Relaxed structures: Pb2AsI

In Pb2AsI, every Pb atom was replaced by Sr or Sn. Each began in the structure of Pb2AsI, and the atoms and the lattice relaxed within its symmetry.

Pb2AsI (R-3m), relaxed in PBEsol (our DFT code):
{"group": "R-3m", "cell": {"a": 4.385, "c": 22.965}, "sites": [["As", "3a", 0, 0, 0], ["I", "3b", 0, 0, 0.5], ["Pb", "6c", 0, 0, 0.2668]]}

Pb2AsI (R-3m), relaxed in OFR2 (VASP):
{"group": "R-3m", "cell": {"a": 4.383, "c": 23.141}, "sites": [["As", "3a", 0, 0, 0], ["I", "3b", 0, 0, 0.5], ["Pb", "6c", 0, 0, 0.267]]}

Pb2AsI (R-3m), relaxed in r2SCAN+rVV10+SOC (our DFT code):
{"group": "R-3m", "cell": {"a": 4.393, "c": 23.273}, "sites": [["As", "3a", 0, 0, 0], ["I", "3b", 0, 0, 0.5], ["Pb", "6c", 0, 0, 0.2674]]}

Sn2AsI (R-3m), relaxed in r2SCAN (our DFT code):
{"group": "R-3m", "cell": {"a": 4.321, "c": 22.993}, "sites": [["As", "3a", 0, 0, 0], ["I", "3b", 0, 0, 0.5], ["Sn", "6c", 0, 0, 0.2681]]}

Sn2AsI (R-3m), relaxed in PBEsol (our DFT code):
{"group": "R-3m", "cell": {"a": 4.276, "c": 22.433}, "sites": [["As", "3a", 0, 0, 0], ["I", "3b", 0, 0, 0.5], ["Sn", "6c", 0, 0, 0.267]]}

Sn2AsI (R-3m), relaxed in OFR2 (VASP):
{"group": "R-3m", "cell": {"a": 4.276, "c": 22.605}, "sites": [["As", "3a", 0, 0, 0], ["I", "3b", 0, 0, 0.5], ["Sn", "6c", 0, 0, 0.2672]]}

Sn2AsI (R-3m), relaxed in r2SCAN+rVV10+SOC (our DFT code):
{"group": "R-3m", "cell": {"a": 4.292, "c": 22.796}, "sites": [["As", "3a", 0, 0, 0], ["I", "3b", 0, 0, 0.5], ["Sn", "6c", 0, 0, 0.2677]]}

Sn2AsI (R-3m), held on the lattice of Pb2AsI, relaxed in r2SCAN (our DFT code):
{"group": "R-3m", "cell": {"a": 4.43, "c": 23.536}, "sites": [["As", "3a", 0, 0, 0], ["I", "3b", 0, 0, 0.5], ["Sn", "6c", 0, 0, 0.2695]]}

Sn2AsI (R-3m), held on the lattice of Pb2AsI, relaxed in PBEsol (our DFT code):
{"group": "R-3m", "cell": {"a": 4.385, "c": 22.965}, "sites": [["As", "3a", 0, 0, 0], ["I", "3b", 0, 0, 0.5], ["Sn", "6c", 0, 0, 0.2684]]}
